Relaxed surfaces of InScO2 (R-3m)

Miller indices refer to the conventional cell with roughly a = 3.2 Å, c = 19.5 Å. A slab's termination, or an adsorbate's site, needn't be the most stable one. Unless it was free, the lattice is the bulk crystal's, which may come from another functional.

A (0001) slab (4 In, 8 O and 4 Sc atoms), relaxed in r2SCAN:
16
Lattice="3.1596 0 0 0 5.4725 0 0 0 28.1361" pbc="T T F"
In 0 1.477 7.953
O 1.58 2.644 9.636
O 0 0.083 9.733
Sc 0 3.666 10.645
Sc 1.58 0.92 10.877
O 1.58 4.513 11.779
O 0 1.88 11.857
In 1.58 4.533 14.04
In 0 1.851 14.096
O 1.58 4.505 16.279
O 0 1.872 16.357
Sc 0 5.465 17.259
Sc 1.58 2.719 17.491
O 1.58 0.829 18.403
O 0 3.74 18.5
In 1.58 4.908 20.183

A (0001) slab (2 In, 4 O and 2 Sc atoms), relaxed in r2SCAN with the first 3 atoms held:
8
Lattice="3.1596 0 0 -1.5798 2.7363 0 0 0 25.8889" pbc="T T F"
Sc 1.58 0.912 10.759
O 0 1.824 11.821
In 0 1.824 14.068
In 0 0 7.477
O 0 0 9.654
O 0 1.824 16.107
Sc 0 0 17.389
O 1.58 0.912 18.192
